Relaxed structures from a DFT study of SiH2Br adsorbed on Sc/Si-terminated ScSi(010) (axes c < a < b)

They can include metastable forms and reference structures, such as a clean host or a free molecule. Learned potentials proposed many of the starting structures, and made any amorphous part.

A slab (BrH2Sc32Si33), relaxed in rev-vdW-DF2 with the first 32 atoms held:
68
Lattice="10.8048 0 0 -0.896 10.7675 0 0 0 25" pbc="T T F"
Sc 0.619 0.673 6
Sc 6.022 0.673 6
Sc 3.096 3.365 6
Sc 8.499 3.365 6
Sc 0.171 6.057 6
Sc 5.574 6.057 6
Sc 2.648 8.749 6
Sc 8.051 8.749 6
Si 3.321 0.673 6.562
Si 8.723 0.673 6.562
Si 0.395 3.365 6.562
Si 5.798 3.365 6.562
Si 2.873 6.057 6.562
Si 8.275 6.057 6.562
Si -0.053 8.749 6.562
Si 5.35 8.749 6.562
Si 4.559 2.019 8.182
Si 9.961 2.019 8.182
Si 1.634 4.711 8.182
Si 7.036 4.711 8.182
Si 4.111 7.403 8.182
Si 9.514 7.403 8.182
Si 1.186 10.095 8.182
Si 6.588 10.095 8.182
Sc 1.858 2.019 8.744
Sc 7.26 2.019 8.744
Sc 4.335 4.711 8.744
Sc 9.738 4.711 8.744
Sc 1.41 7.403 8.744
Sc 6.812 7.403 8.744
Sc 3.887 10.095 8.744
Sc 9.289 10.095 8.744
Sc 4.575 2.028 10.928
Sc 9.931 2.022 10.925
Sc 1.632 4.737 10.947
Sc 7.052 4.706 10.948
Sc 9.535 7.364 10.942
Sc 1.197 10.079 10.92
Sc 4.121 7.423 10.96
Sc 6.558 10.098 10.959
Si 9.236 10.033 11.416
Si 7.26 2.016 11.523
Si 1.889 2.066 11.453
Si 4.344 4.728 11.492
Si 9.754 4.686 11.541
Si 1.419 7.41 11.537
Si 6.822 7.401 11.505
Si 3.876 10.112 11.517
Si 0.565 0.663 12.804
Si 5.956 0.718 13.116
Si 3.11 3.39 13.143
Si 8.104 8.706 13.091
Si 8.511 3.322 13.197
Si 0.189 6.043 13.212
Si 5.588 6.08 13.171
Si 2.682 8.764 13.169
Sc 5.791 3.381 13.592
Sc 8.292 6.043 13.601
Sc 2.895 6.065 13.605
Sc 3.188 0.686 13.655
Sc 0.43 3.239 13.679
Sc -0.018 8.847 13.656
Sc 5.432 8.831 13.745
Sc 8.71 0.568 13.797
H 0.741 10.353 15.146
Si 0.371 0.635 15.165
H 1.492 1.8 15.202
Br 6.452 9.968 15.954

A slab (BrH2Sc32Si33), relaxed in rev-vdW-DF2 with the first 32 atoms held:
68
Lattice="10.8048 0 0 -0.896 10.7675 0 0 0 25" pbc="T T F"
Sc 0.619 0.673 6
Sc 6.022 0.673 6
Sc 3.096 3.365 6
Sc 8.499 3.365 6
Sc 0.171 6.057 6
Sc 5.574 6.057 6
Sc 2.648 8.749 6
Sc 8.051 8.749 6
Si 3.321 0.673 6.562
Si 8.723 0.673 6.562
Si 0.395 3.365 6.562
Si 5.798 3.365 6.562
Si 2.873 6.057 6.562
Si 8.275 6.057 6.562
Si -0.053 8.749 6.562
Si 5.35 8.749 6.562
Si 4.559 2.019 8.182
Si 9.961 2.019 8.182
Si 1.634 4.711 8.182
Si 7.036 4.711 8.182
Si 4.111 7.403 8.182
Si 9.514 7.403 8.182
Si 1.186 10.095 8.182
Si 6.588 10.095 8.182
Sc 1.858 2.019 8.744
Sc 7.26 2.019 8.744
Sc 4.335 4.711 8.744
Sc 9.738 4.711 8.744
Sc 1.41 7.403 8.744
Sc 6.812 7.403 8.744
Sc 3.887 10.095 8.744
Sc 9.289 10.095 8.744
Sc 4.544 2.007 10.947
Sc 1.643 4.712 10.929
Sc 7.031 4.716 10.922
Sc 4.13 7.385 10.909
Sc 6.592 10.094 10.943
Sc 9.957 2.023 10.951
Sc 9.522 7.426 10.953
Sc 1.189 10.093 10.958
Si 1.861 2.029 11.527
Si 7.241 2.023 11.495
Si 4.335 4.692 11.499
Si 9.732 4.73 11.482
Si 1.416 7.397 11.472
Si 6.831 7.407 11.508
Si 3.892 10.089 11.471
Si 9.276 10.096 11.528
Si 2.709 8.695 13.024
Si 0.596 0.706 13.125
Si 8.475 3.385 13.114
Si 5.585 6.045 13.147
Si 0.178 6.094 13.137
Si 5.969 0.66 13.155
Si 3.109 3.342 13.177
Si 8.07 8.744 13.186
Sc 8.664 0.679 13.621
Sc 0.384 3.419 13.6
Sc 5.798 3.359 13.586
Sc 2.885 6.05 13.574
Sc 8.284 6.055 13.587
Sc 5.35 8.736 13.577
Sc 3.268 0.553 13.748
Sc 0.048 8.792 13.736
Si 10.544 1.351 15.382
H 0.133 2.881 15.53
Br 1.469 9.662 15.913
H 0.665 0.92 16.475

A slab (BrH2Sc32Si33), relaxed in rev-vdW-DF2 with the first 32 atoms held:
68
Lattice="10.8048 0 0 -0.896 10.7675 0 0 0 25" pbc="T T F"
Sc 0.619 0.673 6
Sc 6.022 0.673 6
Sc 3.096 3.365 6
Sc 8.499 3.365 6
Sc 0.171 6.057 6
Sc 5.574 6.057 6
Sc 2.648 8.749 6
Sc 8.051 8.749 6
Si 3.321 0.673 6.562
Si 8.723 0.673 6.562
Si 0.395 3.365 6.562
Si 5.798 3.365 6.562
Si 2.873 6.057 6.562
Si 8.275 6.057 6.562
Si -0.053 8.749 6.562
Si 5.35 8.749 6.562
Si 4.559 2.019 8.182
Si 9.961 2.019 8.182
Si 1.634 4.711 8.182
Si 7.036 4.711 8.182
Si 4.111 7.403 8.182
Si 9.514 7.403 8.182
Si 1.186 10.095 8.182
Si 6.588 10.095 8.182
Sc 1.858 2.019 8.744
Sc 7.26 2.019 8.744
Sc 4.335 4.711 8.744
Sc 9.738 4.711 8.744
Sc 1.41 7.403 8.744
Sc 6.812 7.403 8.744
Sc 3.887 10.095 8.744
Sc 9.289 10.095 8.744
Sc 9.948 2.025 10.926
Sc 1.648 4.716 10.927
Sc 4.107 7.403 10.944
Sc 9.511 7.385 10.947
Sc 1.182 10.079 10.947
Sc 6.553 10.103 10.934
Sc 4.574 2.012 10.951
Sc 7.049 4.715 10.956
Si 9.236 10.056 11.439
Si 1.887 2.036 11.46
Si 7.263 2.023 11.527
Si 4.352 4.708 11.508
Si 9.742 4.705 11.505
Si 1.408 7.403 11.498
Si 6.805 7.402 11.495
Si 3.864 10.097 11.535
Si 0.594 0.652 12.905
Si 0.217 6.018 13.079
Si 8.005 8.789 13.077
Si 6.015 0.677 13.198
Si 3.12 3.351 13.159
Si 8.507 3.387 13.167
Si 5.602 6.061 13.173
Si 2.614 8.732 13.18
Sc 0.427 3.323 13.614
Sc 5.808 3.372 13.608
Sc 2.882 6.038 13.587
Sc 5.338 8.748 13.595
Sc 3.229 0.655 13.682
Sc 8.779 0.677 13.653
Sc 8.354 6.148 13.736
Sc -0.139 8.679 13.743
Si 0.839 0.932 15.243
H 0.313 2.413 15.479
H 10.242 0.343 15.612
Br 9.488 7.386 15.924

A slab (BrH2Sc32Si33), relaxed in rev-vdW-DF2 with the first 32 atoms held:
68
Lattice="10.8048 0 0 -0.896 10.7675 0 0 0 25" pbc="T T F"
Sc 0.619 0.673 6
Sc 6.022 0.673 6
Sc 3.096 3.365 6
Sc 8.499 3.365 6
Sc 0.171 6.057 6
Sc 5.574 6.057 6
Sc 2.648 8.749 6
Sc 8.051 8.749 6
Si 3.321 0.673 6.562
Si 8.723 0.673 6.562
Si 0.395 3.365 6.562
Si 5.798 3.365 6.562
Si 2.873 6.057 6.562
Si 8.275 6.057 6.562
Si -0.053 8.749 6.562
Si 5.35 8.749 6.562
Si 4.559 2.019 8.182
Si 9.961 2.019 8.182
Si 1.634 4.711 8.182
Si 7.036 4.711 8.182
Si 4.111 7.403 8.182
Si 9.514 7.403 8.182
Si 1.186 10.095 8.182
Si 6.588 10.095 8.182
Sc 1.858 2.019 8.744
Sc 7.26 2.019 8.744
Sc 4.335 4.711 8.744
Sc 9.738 4.711 8.744
Sc 1.41 7.403 8.744
Sc 6.812 7.403 8.744
Sc 3.887 10.095 8.744
Sc 9.289 10.095 8.744
Sc 4.55 2.023 10.947
Sc 1.643 4.7 10.912
Sc 7.011 4.712 10.942
Sc 9.503 7.415 10.912
Sc 6.592 10.088 10.948
Sc 9.966 1.996 10.951
Sc 4.136 7.4 10.951
Sc 1.177 10.117 10.957
Si 9.703 4.675 11.435
Si 1.448 7.44 11.442
Si 1.844 2.029 11.542
Si 7.26 2.018 11.489
Si 4.328 4.715 11.532
Si 6.823 7.393 11.526
Si 3.882 10.094 11.5
Si 9.301 10.088 11.543
Si 0.174 6.053 12.834
Si 8.492 3.364 13.141
Si 0.616 0.679 13.214
Si 6.018 0.674 13.159
Si 3.083 3.374 13.178
Si 5.591 6.056 13.192
Si 8.05 8.744 13.172
Si 2.644 8.757 13.157
Sc 3.322 0.669 13.603
Sc 8.712 0.682 13.599
Sc 5.801 3.361 13.593
Sc 8.384 6.055 13.642
Sc 5.341 8.749 13.596
Sc 0.367 3.517 13.705
Sc 2.782 6.074 13.654
Sc -0.047 8.609 13.693
H -0.591 7.156 15.249
H 10.381 4.854 15.294
Si 0.613 6.071 15.385
Br 0.69 6.164 17.747

A slab (BrH2Sc32Si33), relaxed in rev-vdW-DF2 with the first 32 atoms held:
68
Lattice="10.8048 0 0 -0.896 10.7675 0 0 0 25" pbc="T T F"
Sc 0.619 0.673 6
Sc 6.022 0.673 6
Sc 3.096 3.365 6
Sc 8.499 3.365 6
Sc 0.171 6.057 6
Sc 5.574 6.057 6
Sc 2.648 8.749 6
Sc 8.051 8.749 6
Si 3.321 0.673 6.562
Si 8.723 0.673 6.562
Si 0.395 3.365 6.562
Si 5.798 3.365 6.562
Si 2.873 6.057 6.562
Si 8.275 6.057 6.562
Si -0.053 8.749 6.562
Si 5.35 8.749 6.562
Si 4.559 2.019 8.182
Si 9.961 2.019 8.182
Si 1.634 4.711 8.182
Si 7.036 4.711 8.182
Si 4.111 7.403 8.182
Si 9.514 7.403 8.182
Si 1.186 10.095 8.182
Si 6.588 10.095 8.182
Sc 1.858 2.019 8.744
Sc 7.26 2.019 8.744
Sc 4.335 4.711 8.744
Sc 9.738 4.711 8.744
Sc 1.41 7.403 8.744
Sc 6.812 7.403 8.744
Sc 3.887 10.095 8.744
Sc 9.289 10.095 8.744
Sc 4.548 2.026 10.919
Sc 9.955 2.018 10.942
Sc 1.641 4.707 10.924
Sc 7.035 4.708 10.935
Sc 4.114 7.413 10.95
Sc 9.528 7.399 10.94
Sc 1.19 10.088 10.95
Sc 6.577 10.1 10.955
Si 1.848 2.011 11.504
Si 7.253 2.025 11.487
Si 4.34 4.724 11.502
Si 9.74 4.697 11.482
Si 1.431 7.407 11.498
Si 6.794 7.383 11.498
Si 3.88 10.092 11.495
Si 9.32 10.119 11.492
Si 8.063 8.755 12.984
Si 5.963 0.715 13.064
Si 0.211 6.021 13.085
Si 0.606 0.666 13.181
Si 3.093 3.37 13.153
Si 8.494 3.358 13.155
Si 5.567 6.073 13.173
Si 2.663 8.757 13.195
Sc 3.314 0.684 13.589
Sc 0.392 3.36 13.581
Sc 5.792 3.369 13.585
Sc 2.877 6.058 13.587
Sc 8.318 6.067 13.61
Sc 8.645 0.662 13.698
Sc -0.098 8.69 13.674
Sc 5.419 8.834 13.743
H 9.44 7.119 14.936
Si 8.269 8.17 15.394
H 9.463 9.139 15.628
Br 6.547 10.597 15.97
